Relaxed crystal structures

CuSn12Si16P3 (P1), relaxed in r2SCAN:
{"group": "P1", "cell": {"a": 7.104, "b": 10.852, "c": 10.963, "alpha": 81.61, "beta": 83.97, "gamma": 70.96}, "sites": [["Cu", "1a", 0.0038, -0.0046, 0.0315], ["Sn", "1a", 0.3521, 0.8137, 0.348], ["Sn", "1a", 0.3571, 0.6716, 0.7226], ["Sn", "1a", 0.3716, 0.2909, 0.8599], ["Sn", "1a", 0.4909, 0.1816, 0.4177], ["Sn", "1a", 0.5132, 0.555, 0.2964], ["Sn", "1a", 0.4961, 0.0314, 0.8116], ["Sn", "1a", 0.8433, 0.6245, 0.9207], ["Sn", "1a", 0.8596, 0.352, 0.6536], ["Sn", "1a", 0.9061, 0.9669, 0.8228], ["Sn", "1a", 0.9569, 0.3627, 0.8886], ["Sn", "1a", 0.9952, 0.0986, 0.5964], ["Sn", "1a", 0.9935, 0.517, 0.4741], ["Si", "1a", 0.3759, 0.0315, 0.5968], ["Si", "1a", 0.354, 0.5483, 0.0961], ["Si", "1a", 0.3602, 0.1679, 0.2026], ["Si", "1a", 0.3739, 0.4205, 0.4769], ["Si", "1a", 0.481, 0.4297, 0.6707], ["Si", "1a", 0.5057, 0.8169, 0.5527], ["Si", "1a", 0.5006, 0.3148, 0.0641], ["Si", "1a", 0.5097, 0.9371, 0.1654], ["Si", "1a", 0.8571, 0.7555, 0.5319], ["Si", "1a", 0.8769, 0.1052, 0.3823], ["Si", "1a", 0.8699, 0.8568, 0.1642], ["Si", "1a", 0.8989, 0.4709, 0.2661], ["Si", "1a", 0.9624, 0.8811, 0.3576], ["Si", "1a", 0.9708, 0.7526, 0.7285], ["Si", "1a", 0.9939, 0.6312, 0.1249], ["Si", "1a", 0.9984, 0.2443, 0.2272], ["P", "1a", 0.3407, 0.9149, 1.0002], ["P", "1a", 0.4549, 0.7001, 0.9481], ["P", "1a", 0.8499, 0.2141, 0.0616]]}

CuGe12Si16As3 (P1), relaxed in r2SCAN:
{"group": "P1", "cell": {"a": 6.777, "b": 10.362, "c": 10.365, "alpha": 81.76, "beta": 83.75, "gamma": 70.88}, "sites": [["Cu", "1a", -0.0172, -0.0063, -0.0019], ["Ge", "1a", 0.3531, 0.8003, 0.3463], ["Ge", "1a", 0.3529, 0.6699, 0.7144], ["Ge", "1a", 0.3658, 0.2906, 0.8486], ["Ge", "1a", 0.4874, 0.1833, 0.4219], ["Ge", "1a", 0.4918, 0.5594, 0.3002], ["Ge", "1a", 0.5016, 0.0522, 0.7939], ["Ge", "1a", 0.8726, 0.6105, 0.912], ["Ge", "1a", 0.86, 0.3534, 0.6558], ["Ge", "1a", 0.8804, 0.9802, 0.796], ["Ge", "1a", 0.9809, 0.3732, 0.8641], ["Ge", "1a", 0.9853, 0.1156, 0.6046], ["Ge", "1a", 0.9866, 0.5014, 0.4846], ["Si", "1a", 0.3592, 0.0422, 0.5942], ["Si", "1a", 0.3524, 0.5438, 0.1009], ["Si", "1a", 0.3605, 0.168, 0.216], ["Si", "1a", 0.3621, 0.4186, 0.4715], ["Si", "1a", 0.4855, 0.4319, 0.6728], ["Si", "1a", 0.4903, 0.8126, 0.5482], ["Si", "1a", 0.4857, 0.3131, 0.052], ["Si", "1a", 0.5028, 0.932, 0.1762], ["Si", "1a", 0.8599, 0.7348, 0.5348], ["Si", "1a", 0.8641, 0.1044, 0.4], ["Si", "1a", 0.8688, 0.8602, 0.1584], ["Si", "1a", 0.8689, 0.478, 0.2816], ["Si", "1a", 0.9763, 0.8715, 0.3622], ["Si", "1a", 0.9758, 0.7548, 0.7336], ["Si", "1a", 0.9808, 0.6283, 0.1206], ["Si", "1a", 0.9877, 0.2479, 0.2362], ["As", "1a", 0.345, 0.9288, 0.9788], ["As", "1a", 0.4839, 0.6855, 0.9281], ["As", "1a", 0.8611, 0.2239, 0.0376]]}

CuSn12Si16As3 (P1), relaxed in r2SCAN:
{"group": "P1", "cell": {"a": 7.165, "b": 10.948, "c": 11.045, "alpha": 81.55, "beta": 83.94, "gamma": 70.9}, "sites": [["Cu", "1a", -0.0161, -0.0113, 0.0266], ["Sn", "1a", 0.3495, 0.8127, 0.3449], ["Sn", "1a", 0.3541, 0.6704, 0.7112], ["Sn", "1a", 0.3688, 0.2926, 0.8538], ["Sn", "1a", 0.4905, 0.1824, 0.4144], ["Sn", "1a", 0.5077, 0.554, 0.2945], ["Sn", "1a", 0.4987, 0.0362, 0.8015], ["Sn", "1a", 0.8532, 0.6218, 0.9158], ["Sn", "1a", 0.8548, 0.3535, 0.6479], ["Sn", "1a", 0.9058, 0.9654, 0.8145], ["Sn", "1a", 0.9574, 0.3641, 0.8798], ["Sn", "1a", 0.9967, 0.1002, 0.593], ["Sn", "1a", 0.9901, 0.5173, 0.4703], ["Si", "1a", 0.3757, 0.0318, 0.5904], ["Si", "1a", 0.343, 0.5434, 0.0989], ["Si", "1a", 0.3555, 0.1685, 0.2035], ["Si", "1a", 0.3693, 0.4196, 0.4736], ["Si", "1a", 0.478, 0.4299, 0.6647], ["Si", "1a", 0.5039, 0.8175, 0.5473], ["Si", "1a", 0.4813, 0.3166, 0.062], ["Si", "1a", 0.508, 0.9398, 0.1687], ["Si", "1a", 0.854, 0.7547, 0.528], ["Si", "1a", 0.8749, 0.104, 0.3816], ["Si", "1a", 0.8645, 0.8542, 0.1663], ["Si", "1a", 0.8919, 0.4706, 0.2651], ["Si", "1a", 0.9614, 0.8806, 0.3564], ["Si", "1a", 0.9701, 0.7521, 0.7224], ["Si", "1a", 0.9863, 0.6301, 0.1245], ["Si", "1a", 0.9969, 0.2443, 0.2304], ["As", "1a", 0.3324, 0.9241, 0.9959], ["As", "1a", 0.4565, 0.691, 0.9404], ["As", "1a", 0.8419, 0.2143, 0.0582]]}

AgSn12Si16P3 (P1), relaxed in r2SCAN:
{"group": "P1", "cell": {"a": 7.129, "b": 10.904, "c": 11.018, "alpha": 81.56, "beta": 84.07, "gamma": 71.21}, "sites": [["Ag", "1a", -0.0059, -0.0038, 0.0325], ["Sn", "1a", 0.3464, 0.8127, 0.3472], ["Sn", "1a", 0.3541, 0.67, 0.7205], ["Sn", "1a", 0.369, 0.2892, 0.8587], ["Sn", "1a", 0.4866, 0.1814, 0.4149], ["Sn", "1a", 0.5093, 0.5547, 0.2959], ["Sn", "1a", 0.4979, 0.0317, 0.8064], ["Sn", "1a", 0.8434, 0.624, 0.9195], ["Sn", "1a", 0.8544, 0.352, 0.6515], ["Sn", "1a", 0.9062, 0.9674, 0.8093], ["Sn", "1a", 0.955, 0.3651, 0.8844], ["Sn", "1a", 0.9938, 0.1018, 0.5882], ["Sn", "1a", 0.9897, 0.5167, 0.4731], ["Si", "1a", 0.3729, 0.0309, 0.5935], ["Si", "1a", 0.3461, 0.5508, 0.0962], ["Si", "1a", 0.3543, 0.1683, 0.2002], ["Si", "1a", 0.3694, 0.4195, 0.4754], ["Si", "1a", 0.4767, 0.4286, 0.6689], ["Si", "1a", 0.5015, 0.8162, 0.5512], ["Si", "1a", 0.4879, 0.3204, 0.0633], ["Si", "1a", 0.5063, 0.9356, 0.1659], ["Si", "1a", 0.8526, 0.7532, 0.5322], ["Si", "1a", 0.8713, 0.1047, 0.3775], ["Si", "1a", 0.8584, 0.8478, 0.1741], ["Si", "1a", 0.8947, 0.4696, 0.2671], ["Si", "1a", 0.9579, 0.8793, 0.36], ["Si", "1a", 0.9685, 0.7502, 0.7264], ["Si", "1a", 0.9875, 0.6295, 0.1258], ["Si", "1a", 0.9921, 0.2459, 0.226], ["P", "1a", 0.3591, 0.9076, 0.9957], ["P", "1a", 0.4576, 0.6965, 0.9461], ["P", "1a", 0.8321, 0.2305, 0.061]]}
